Relaxed structures: P6/mmm TaB2(0001) on Cm AlGa3N4(010) [wurtzite (11-20)]

14 cells of TaB2(0001) on 2 of AlGa3N4(010), with [1-100] along [001]; the film is strained by +2.6% and −4.8% in the plane and +1.1% along its normal. The learned potential PET-MAD placed the film on the substrate, for up to three pairs of terminations. DFT then relaxed up to 6 Å on each side of the interface, with the rest of the substrate held and the rest of the film rigid, and the same atoms of each slab alone.

The strained slab of P6/mmm TaB2(0001) alone (112 B and 56 Ta atoms), relaxed in r2SCAN+rVV10:
168
Lattice="5.4754 0 0 0.0019 20.5485 0 0 0 25.6" pbc="T T F"
Ta 5.043 0.917 7.056
Ta 2.305 2.385 7.056
Ta 5.043 3.853 7.056
Ta 2.306 5.32 7.056
Ta 5.044 6.788 7.056
Ta 2.306 8.256 7.056
Ta 5.044 9.724 7.056
Ta 2.306 11.191 7.056
Ta 5.044 12.659 7.056
Ta 2.307 14.127 7.056
Ta 5.044 15.595 7.056
Ta 2.307 17.062 7.056
Ta 5.045 18.53 7.056
Ta 2.307 19.998 7.056
B 1.387 0.917 8.587
B 3.224 0.917 8.587
B 0.486 2.385 8.587
B 4.125 2.385 8.587
B 1.387 3.853 8.587
B 3.224 3.853 8.587
B 0.486 5.32 8.587
B 4.125 5.32 8.587
B 1.388 6.788 8.587
B 3.224 6.788 8.587
B 0.487 8.256 8.587
B 4.125 8.256 8.587
B 1.388 9.724 8.587
B 3.224 9.724 8.587
B 0.487 11.191 8.587
B 4.126 11.191 8.587
B 1.388 12.659 8.587
B 3.225 12.659 8.587
B 0.487 14.127 8.587
B 4.126 14.127 8.587
B 1.388 15.595 8.587
B 3.225 15.595 8.587
B 0.487 17.062 8.587
B 4.126 17.062 8.587
B 1.389 18.53 8.587
B 3.225 18.53 8.587
B 0.488 19.998 8.587
B 4.127 19.998 8.587
Ta 5.043 0.917 10.257
Ta 2.306 2.385 10.257
Ta 5.043 3.853 10.257
Ta 2.306 5.32 10.257
Ta 5.044 6.788 10.257
Ta 2.306 8.256 10.257
Ta 5.044 9.724 10.257
Ta 2.306 11.191 10.257
Ta 5.044 12.659 10.257
Ta 2.307 14.127 10.257
Ta 5.045 15.595 10.257
Ta 2.307 17.062 10.257
Ta 5.045 18.53 10.257
Ta 2.307 19.998 10.257
B 1.393 0.917 11.932
B 3.218 0.917 11.932
B 0.48 2.385 11.932
B 4.131 2.385 11.932
B 1.393 3.853 11.932
B 3.218 3.853 11.932
B 0.481 5.32 11.932
B 4.131 5.32 11.932
B 1.393 6.788 11.932
B 3.218 6.788 11.932
B 0.481 8.256 11.932
B 4.131 8.256 11.932
B 1.394 9.724 11.932
B 3.219 9.724 11.932
B 0.481 11.191 11.932
B 4.131 11.191 11.932
B 1.394 12.659 11.932
B 3.219 12.659 11.932
B 0.481 14.127 11.932
B 4.132 14.127 11.932
B 1.394 15.595 11.932
B 3.219 15.595 11.932
B 0.482 17.062 11.932
B 4.132 17.062 11.932
B 1.394 18.53 11.932
B 3.22 18.53 11.932
B 0.482 19.998 11.932
B 4.132 19.998 11.932
Ta 5.043 0.917 13.606
Ta 2.305 2.385 13.606
Ta 5.043 3.853 13.606
Ta 2.306 5.32 13.606
Ta 5.044 6.788 13.606
Ta 2.306 8.256 13.606
Ta 5.044 9.724 13.606
Ta 2.306 11.191 13.606
Ta 5.044 12.659 13.606
Ta 2.307 14.127 13.606
Ta 5.044 15.595 13.606
Ta 2.307 17.062 13.606
Ta 5.045 18.53 13.606
Ta 2.307 19.998 13.606
B 1.391 0.917 15.267
B 3.22 0.916 15.266
B 0.482 2.384 15.266
B 4.128 2.385 15.267
B 1.391 3.852 15.267
B 3.22 3.852 15.266
B 0.482 5.319 15.266
B 4.129 5.32 15.267
B 1.391 6.788 15.267
B 3.22 6.787 15.266
B 0.483 8.255 15.266
B 4.129 8.256 15.267
B 1.391 9.723 15.267
B 3.22 9.723 15.266
B 0.483 11.191 15.266
B 4.129 11.191 15.267
B 1.392 12.659 15.267
B 3.221 12.658 15.266
B 0.483 14.126 15.266
B 4.129 14.127 15.267
B 1.392 15.594 15.267
B 3.221 15.594 15.266
B 0.483 17.061 15.266
B 4.13 17.062 15.267
B 1.392 18.53 15.267
B 3.221 18.529 15.266
B 0.484 19.997 15.266
B 4.13 19.998 15.267
Ta 5.043 0.915 16.926
Ta 2.306 2.383 16.926
Ta 5.044 3.85 16.926
Ta 2.306 5.318 16.926
Ta 5.044 6.786 16.926
Ta 2.306 8.254 16.926
Ta 5.044 9.722 16.926
Ta 2.307 11.189 16.926
Ta 5.044 12.657 16.926
Ta 2.307 14.125 16.926
Ta 5.045 15.592 16.926
Ta 2.307 17.06 16.926
Ta 5.045 18.528 16.926
Ta 2.307 19.996 16.926
B 1.389 0.915 18.573
B 3.226 0.914 18.572
B 0.488 2.382 18.572
B 4.127 2.383 18.573
B 3.226 3.85 18.572
B 1.389 3.851 18.573
B 0.488 5.318 18.572
B 4.127 5.319 18.573
B 1.389 6.786 18.573
B 3.226 6.785 18.572
B 0.489 8.253 18.572
B 4.127 8.254 18.573
B 1.39 9.722 18.573
B 3.226 9.721 18.572
B 0.489 11.189 18.572
B 4.128 11.19 18.573
B 1.39 12.657 18.573
B 3.227 12.656 18.572
B 0.489 14.124 18.572
B 4.128 14.125 18.573
B 1.39 15.593 18.573
B 3.227 15.592 18.572
B 0.489 17.06 18.572
B 4.128 17.061 18.573
B 1.39 18.528 18.573
B 3.227 18.527 18.572
B 0.49 19.995 18.572
B 4.128 19.996 18.573

The interface (24 Al, 112 B, 72 Ga, 96 N and 56 Ta atoms), relaxed in r2SCAN+rVV10:
360
Lattice="5.4754 0 0 0.0019 20.5485 0 0 0 44.8" pbc="T T F"
N 0.877 0.645 6.989
N 0.904 5.853 7.031
N 2.712 8.364 7.045
N 0.878 10.92 6.989
N 0.905 16.127 7.031
N 2.713 18.639 7.045
N 2.756 3.216 7.097
N 2.757 13.491 7.097
Ga 2.538 5.029 7.239
Ga 2.558 10.172 7.241
Ga 2.539 15.303 7.239
Ga 2.558 20.446 7.241
Ga 1.083 2.449 7.254
Al 1.093 7.612 7.272
Ga 1.083 12.723 7.254
Al 1.094 17.886 7.272
Ga 5.45 0.002 8.558
N 3.646 0.691 8.598
Al 3.665 2.589 8.59
N 5.436 3.203 8.608
Ga 5.462 5.155 8.558
N 3.65 5.781 8.6
Ga 3.67 7.72 8.569
N 0.036 8.324 8.623
Ga 5.451 10.276 8.558
N 3.647 10.965 8.598
Al 3.666 12.863 8.59
N 5.436 13.478 8.608
Ga 5.463 15.429 8.558
N 3.65 16.055 8.6
Ga 3.671 17.995 8.569
N 0.037 18.598 8.623
Ga 2.737 0.014 10.215
N 0.9 0.633 10.178
Ga 0.919 2.582 10.216
N 2.783 3.173 10.197
Ga 2.731 5.136 10.209
N 0.909 5.814 10.183
Al 0.922 7.716 10.215
N 2.714 8.336 10.191
Ga 2.739 10.288 10.215
N 0.901 10.908 10.178
Ga 0.92 12.856 10.216
N 2.785 13.447 10.197
Ga 2.732 15.41 10.209
N 0.91 16.088 10.183
Al 0.923 17.991 10.215
N 2.715 18.61 10.191
Ga 0 -0.001 11.772
N 3.658 0.689 11.772
Al 3.653 2.587 11.772
N 5.441 3.205 11.772
Ga 0.01 5.158 11.772
N 3.652 5.774 11.772
Ga 3.652 7.718 11.772
N 0.042 8.312 11.772
Ga 0.001 10.273 11.772
N 3.659 10.964 11.772
Al 3.654 12.861 11.772
N 5.442 13.48 11.772
Ga 0.011 15.432 11.772
N 3.653 16.049 11.772
Ga 3.653 17.992 11.772
N 0.042 18.586 11.772
Ga 2.747 0.021 13.352
N 0.914 0.637 13.352
Ga 0.914 2.581 13.352
N 2.779 3.175 13.352
Ga 2.738 5.136 13.352
N 0.921 5.827 13.352
Al 0.916 7.724 13.352
N 2.704 8.342 13.352
Ga 2.748 10.295 13.352
N 0.915 10.912 13.352
Ga 0.915 12.855 13.352
N 2.78 13.449 13.352
Ga 2.739 15.41 13.352
N 0.922 16.101 13.352
Al 0.917 17.998 13.352
N 2.704 18.617 13.352
Ga 0 -0.001 14.933
N 3.658 0.689 14.933
Al 3.653 2.587 14.933
N 5.441 3.205 14.933
Ga 0.01 5.158 14.933
N 3.652 5.774 14.933
Ga 3.652 7.718 14.933
N 0.042 8.312 14.933
Ga 0.001 10.273 14.933
N 3.659 10.964 14.933
Al 3.654 12.861 14.933
N 5.442 13.48 14.933
Ga 0.011 15.432 14.933
N 3.653 16.049 14.933
Ga 3.653 17.992 14.933
N 0.042 18.586 14.933
Ga 2.747 0.021 16.514
N 0.914 0.637 16.514
Ga 0.914 2.581 16.514
N 2.779 3.175 16.514
Ga 2.738 5.136 16.514
N 0.921 5.827 16.514
Al 0.916 7.724 16.514
N 2.704 8.342 16.514
Ga 2.748 10.295 16.514
N 0.915 10.912 16.514
Ga 0.915 12.855 16.514
N 2.78 13.449 16.514
Ga 2.739 15.41 16.514
N 0.922 16.101 16.514
Al 0.917 17.998 16.514
N 2.704 18.617 16.514
Ga 0 -0.001 18.095
N 3.658 0.689 18.095
Al 3.653 2.587 18.095
N 5.441 3.205 18.095
Ga 0.01 5.158 18.095
N 3.652 5.774 18.095
Ga 3.652 7.718 18.095
N 0.042 8.312 18.095
Ga 0.001 10.273 18.095
N 3.659 10.964 18.095
Al 3.654 12.861 18.095
N 5.442 13.48 18.095
Ga 0.011 15.432 18.095
N 3.653 16.049 18.095
Ga 3.653 17.992 18.095
N 0.042 18.586 18.095
Ga 2.762 0.026 19.695
N 0.922 0.631 19.678
Ga 0.91 2.576 19.686
N 2.774 3.168 19.671
Ga 2.733 5.127 19.665
N 0.922 5.818 19.659
Al 0.927 7.716 19.66
N 2.709 8.346 19.659
Ga 2.733 10.294 19.665
N 0.908 10.922 19.657
Ga 0.914 12.861 19.665
N 2.77 13.462 19.657
Ga 2.746 15.421 19.684
N 0.928 16.105 19.675
Al 0.922 18.007 19.689
N 2.717 18.621 19.684
Ga 5.465 5.149 21.223
N 3.644 5.777 21.235
Ga 3.683 7.713 21.217
N 0.054 8.322 21.222
Ga 5.438 10.264 21.207
N 3.631 10.962 21.245
Al 3.647 12.855 21.219
N 5.429 13.486 21.235
Ga 0.022 15.432 21.25
Ga 0.029 0.007 21.275
N 3.681 0.677 21.291
Al 3.654 2.582 21.251
N 5.441 3.202 21.271
N 3.669 16.06 21.27
Ga 3.666 18.004 21.265
N 0.058 18.588 21.292
N 0.909 5.884 22.744
N 0.983 0.683 22.828
N 2.751 3.214 22.792
Ga 2.691 5.153 22.801
Al 0.981 7.757 22.785
N 2.761 8.354 22.779
Ga 2.684 10.281 22.816
N 0.867 10.89 22.764
Ga 0.909 12.801 22.784
N 2.734 13.456 22.759
Ga 2.765 15.384 22.846
N 0.966 16.078 22.833
Ga 2.791 0.033 22.915
Ga 0.918 2.628 22.895
Al 0.932 17.975 22.886
N 2.702 18.625 22.851
Al 3.668 2.697 24.333
Ga 5.449 5.359 24.322
Al 3.598 12.887 24.303
N 5.409 13.312 24.342
Ga 0.098 0.034 24.373
N 3.796 0.812 24.388
N 5.386 3.41 24.351
N 3.522 5.793 24.392
Ga 3.701 7.789 24.372
N 0.172 8.365 24.357
Ga 5.413 10.372 24.371
N 3.494 11.013 24.376
Ga 0.122 15.286 24.356
N 3.763 15.951 24.393
Ga 3.643 17.922 24.364
N 5.476 18.615 24.393
B 2.961 5.325 25.828
B 0.122 3.686 25.928
B 0.708 8.206 25.863
B 2.941 11.11 25.897
B 0.116 12.732 25.86
B 3.566 15.593 25.923
B 3.588 0.832 25.964
B 0.177 18.477 25.971
B 1.01 5.269 26.202
B 2.844 8.225 26.247
B 0.952 11.176 26.168
B 2.8 14.069 26.235
B 2.765 2.359 26.321
B 3.655 3.804 26.341
B 0.166 0.861 26.37
B 1.036 2.28 26.37
B 0.044 6.715 26.401
B 3.751 9.651 26.436
B 3.706 12.64 26.43
B 1.055 14.143 26.38
B 0.174 15.579 26.4
B 1.02 17.024 26.37
B 2.743 17.065 26.404
B 3.627 18.497 26.388
B 2.764 19.928 26.386
B 1.035 19.972 26.372
B 3.76 6.788 26.472
B 0.026 9.719 26.463
Ta 1.887 6.744 27.843
Ta 1.883 9.692 27.849
Ta 4.628 2.33 27.873
Ta 1.876 3.809 27.921
Ta 4.63 5.248 27.907
Ta 1.9 12.613 27.904
Ta 4.654 14.106 27.895
Ta 4.638 17.031 27.902
Ta 4.639 19.957 27.902
Ta 1.896 0.871 27.992
Ta 4.638 8.22 27.993
Ta 4.626 11.178 27.951
Ta 1.895 15.559 27.993
Ta 1.907 18.492 28.015
B 2.789 5.287 29.541
B 1.012 8.215 29.548
B 0.087 0.885 29.586
B 3.743 0.879 29.57
B 0.988 2.358 29.585
B 2.824 2.351 29.59
B 0.052 3.806 29.56
B 3.702 3.813 29.578
B 0.964 5.283 29.566
B 0.079 6.743 29.595
B 3.725 6.734 29.584
B 2.826 8.217 29.553
B 0.085 9.686 29.603
B 3.725 9.698 29.588
B 2.785 11.149 29.552
B 0.969 11.152 29.568
B 0.06 12.632 29.562
B 3.702 12.621 29.592
B 0.996 14.078 29.588
B 2.824 14.082 29.581
B 0.092 15.553 29.591
B 3.749 15.556 29.569
B 0.977 17.023 29.613
B 2.827 17.021 29.61
B 0.056 18.491 29.574
B 3.716 18.493 29.601
B 0.972 19.961 29.61
B 2.824 19.962 29.618
Ta 1.897 0.878 31.257
Ta 4.635 2.346 31.257
Ta 1.898 3.814 31.257
Ta 4.636 5.282 31.257
Ta 1.898 6.749 31.257
Ta 4.636 8.217 31.257
Ta 1.898 9.685 31.257
Ta 4.636 11.153 31.257
Ta 1.898 12.62 31.257
Ta 4.636 14.088 31.257
Ta 1.899 15.556 31.257
Ta 4.636 17.023 31.257
Ta 1.899 18.491 31.257
Ta 4.637 19.959 31.257
B 0.072 0.878 32.931
B 3.723 0.878 32.931
B 0.985 2.346 32.931
B 2.81 2.346 32.931
B 0.072 3.814 32.931
B 3.723 3.814 32.931
B 0.985 5.282 32.931
B 2.81 5.282 32.931
B 0.073 6.749 32.931
B 3.723 6.749 32.931
B 0.985 8.217 32.931
B 2.811 8.217 32.931
B 0.073 9.685 32.931
B 3.723 9.685 32.931
B 0.986 11.153 32.931
B 2.811 11.153 32.931
B 0.073 12.62 32.931
B 3.724 12.62 32.931
B 0.986 14.088 32.931
B 2.811 14.088 32.931
B 0.074 15.556 32.931
B 3.724 15.556 32.931
B 0.986 17.023 32.931
B 2.811 17.023 32.931
B 0.074 18.491 32.931
B 3.724 18.491 32.931
B 0.986 19.959 32.931
B 2.812 19.959 32.931
Ta 1.897 0.877 34.613
Ta 4.635 2.345 34.613
Ta 1.897 3.812 34.613
Ta 4.635 5.28 34.613
Ta 1.897 6.748 34.613
Ta 4.635 8.216 34.613
Ta 1.898 9.683 34.613
Ta 4.636 11.151 34.613
Ta 1.898 12.619 34.613
Ta 4.636 14.086 34.613
Ta 1.898 15.554 34.613
Ta 4.636 17.022 34.613
Ta 1.898 18.49 34.613
Ta 4.636 19.957 34.613
B 0.072 0.878 36.27
B 3.72 0.877 36.27
B 0.983 2.345 36.27
B 2.809 2.345 36.27
B 0.072 3.813 36.27
B 3.721 3.812 36.27
B 0.983 5.28 36.27
B 2.81 5.281 36.27
B 0.072 6.749 36.27
B 3.721 6.748 36.27
B 0.983 8.216 36.27
B 2.81 8.216 36.27
B 0.072 9.684 36.27
B 3.721 9.683 36.27
B 0.984 11.151 36.27
B 2.81 11.152 36.27
B 0.073 12.62 36.27
B 3.721 12.619 36.27
B 0.984 14.087 36.27
B 2.811 14.088 36.27
B 0.073 15.555 36.27
B 3.722 15.554 36.27
B 0.984 17.022 36.27
B 2.811 17.023 36.27
B 0.073 18.491 36.27
B 3.722 18.49 36.27
B 0.984 19.958 36.27
B 2.811 19.959 36.27
Ta 1.897 0.878 37.836
Ta 4.635 2.346 37.836
Ta 1.897 3.814 37.836
Ta 4.635 5.281 37.836
Ta 1.898 6.749 37.836
Ta 4.636 8.217 37.836
Ta 1.898 9.685 37.836
Ta 4.636 11.152 37.836
Ta 1.898 12.62 37.836
Ta 4.636 14.088 37.836
Ta 1.898 15.556 37.836
Ta 4.636 17.023 37.836
Ta 1.899 18.491 37.836
Ta 4.637 19.959 37.836

The strained slab of P6/mmm TaB2(0001) alone (112 B and 56 Ta atoms), relaxed in r2SCAN+rVV10:
168
Lattice="5.4754 0 0 0.0019 20.5485 0 0 0 25.6" pbc="T T F"
B 0.087 0.884 7.039
B 3.736 0.884 7.039
B 0.998 2.352 7.039
B 2.825 2.352 7.039
B 0.087 3.819 7.039
B 3.736 3.819 7.039
B 0.999 5.287 7.039
B 2.825 5.287 7.039
B 0.088 6.755 7.039
B 3.736 6.755 7.039
B 0.999 8.223 7.039
B 2.825 8.223 7.039
B 0.088 9.69 7.039
B 3.737 9.69 7.039
B 0.999 11.158 7.039
B 2.826 11.158 7.039
B 0.088 12.626 7.039
B 3.737 12.626 7.039
B 0.999 14.094 7.039
B 2.826 14.094 7.039
B 0.088 15.561 7.039
B 3.737 15.561 7.039
B 1 17.029 7.039
B 2.826 17.029 7.039
B 0.089 18.497 7.039
B 3.737 18.497 7.039
B 1 19.965 7.039
B 2.826 19.965 7.039
Ta 1.912 0.884 8.703
Ta 4.649 2.352 8.703
Ta 1.912 3.819 8.703
Ta 4.65 5.287 8.703
Ta 1.912 6.755 8.703
Ta 4.65 8.223 8.703
Ta 1.912 9.69 8.703
Ta 4.65 11.158 8.703
Ta 1.913 12.626 8.703
Ta 4.65 14.094 8.703
Ta 1.913 15.561 8.703
Ta 4.651 17.029 8.703
Ta 1.913 18.497 8.703
Ta 4.651 19.965 8.703
B 0.091 0.884 10.33
B 3.732 0.884 10.33
B 0.994 2.352 10.33
B 2.829 2.352 10.33
B 0.091 3.819 10.33
B 3.732 3.819 10.33
B 0.995 5.287 10.33
B 2.829 5.287 10.33
B 0.091 6.755 10.33
B 3.732 6.755 10.33
B 0.995 8.223 10.33
B 2.829 8.223 10.33
B 0.092 9.69 10.33
B 3.733 9.69 10.33
B 0.995 11.158 10.33
B 2.83 11.158 10.33
B 0.092 12.626 10.33
B 3.733 12.626 10.33
B 0.995 14.094 10.33
B 2.83 14.094 10.33
B 0.092 15.561 10.33
B 3.733 15.561 10.33
B 0.996 17.029 10.33
B 2.83 17.029 10.33
B 0.092 18.497 10.33
B 3.734 18.497 10.33
B 0.996 19.965 10.33
B 2.83 19.965 10.33
Ta 1.911 0.884 11.993
Ta 4.649 2.352 11.993
Ta 1.912 3.819 11.993
Ta 4.65 5.287 11.993
Ta 1.912 6.755 11.993
Ta 4.65 8.223 11.993
Ta 1.912 9.69 11.993
Ta 4.65 11.158 11.993
Ta 1.912 12.626 11.993
Ta 4.65 14.094 11.993
Ta 1.913 15.561 11.993
Ta 4.651 17.029 11.993
Ta 1.913 18.497 11.993
Ta 4.651 19.965 11.993
B 0.086 0.884 13.667
B 3.737 0.884 13.667
B 0.999 2.352 13.667
B 2.824 2.352 13.667
B 0.087 3.819 13.667
B 3.737 3.819 13.667
B 0.999 5.287 13.667
B 2.824 5.287 13.667
B 0.087 6.755 13.667
B 3.737 6.755 13.667
B 1 8.223 13.667
B 2.825 8.223 13.667
B 0.087 9.69 13.667
B 3.737 9.69 13.667
B 1 11.158 13.667
B 2.825 11.158 13.667
B 0.087 12.626 13.667
B 3.738 12.626 13.667
B 1 14.094 13.667
B 2.825 14.094 13.667
B 0.088 15.561 13.667
B 3.738 15.561 13.667
B 1 17.029 13.667
B 2.826 17.029 13.667
B 0.088 18.497 13.667
B 3.738 18.497 13.667
B 1.001 19.965 13.667
B 2.826 19.965 13.667
Ta 1.911 0.882 15.349
Ta 4.649 2.35 15.349
Ta 1.911 3.818 15.349
Ta 4.649 5.286 15.349
Ta 1.911 6.753 15.349
Ta 4.649 8.221 15.349
Ta 1.912 9.689 15.349
Ta 4.65 11.157 15.349
Ta 1.912 12.624 15.349
Ta 4.65 14.092 15.349
Ta 1.912 15.56 15.349
Ta 4.65 17.028 15.349
Ta 1.912 18.495 15.349
Ta 4.65 19.963 15.349
B 0.086 0.883 17.006
B 3.735 0.882 17.006
B 0.997 2.35 17.006
B 2.824 2.351 17.006
B 0.086 3.819 17.006
B 3.735 3.818 17.006
B 0.997 5.286 17.006
B 2.824 5.287 17.006
B 0.086 6.754 17.006
B 3.735 6.753 17.006
B 0.997 8.221 17.006
B 2.824 8.222 17.006
B 0.086 9.69 17.006
B 3.735 9.689 17.006
B 0.998 11.157 17.006
B 2.824 11.158 17.006
B 0.087 12.625 17.006
B 3.736 12.624 17.006
B 0.998 14.092 17.006
B 2.825 14.093 17.006
B 0.087 15.561 17.006
B 3.736 15.56 17.006
B 0.998 17.028 17.006
B 2.825 17.029 17.006
B 0.087 18.496 17.006
B 3.736 18.495 17.006
B 0.998 19.963 17.006
B 2.825 19.964 17.006
Ta 1.911 0.884 18.572
Ta 4.649 2.352 18.572
Ta 1.912 3.819 18.572
Ta 4.649 5.287 18.572
Ta 1.912 6.755 18.572
Ta 4.65 8.223 18.572
Ta 1.912 9.69 18.572
Ta 4.65 11.158 18.572
Ta 1.912 12.626 18.572
Ta 4.65 14.094 18.572
Ta 1.913 15.561 18.572
Ta 4.651 17.029 18.572
Ta 1.913 18.497 18.572
Ta 4.651 19.965 18.572
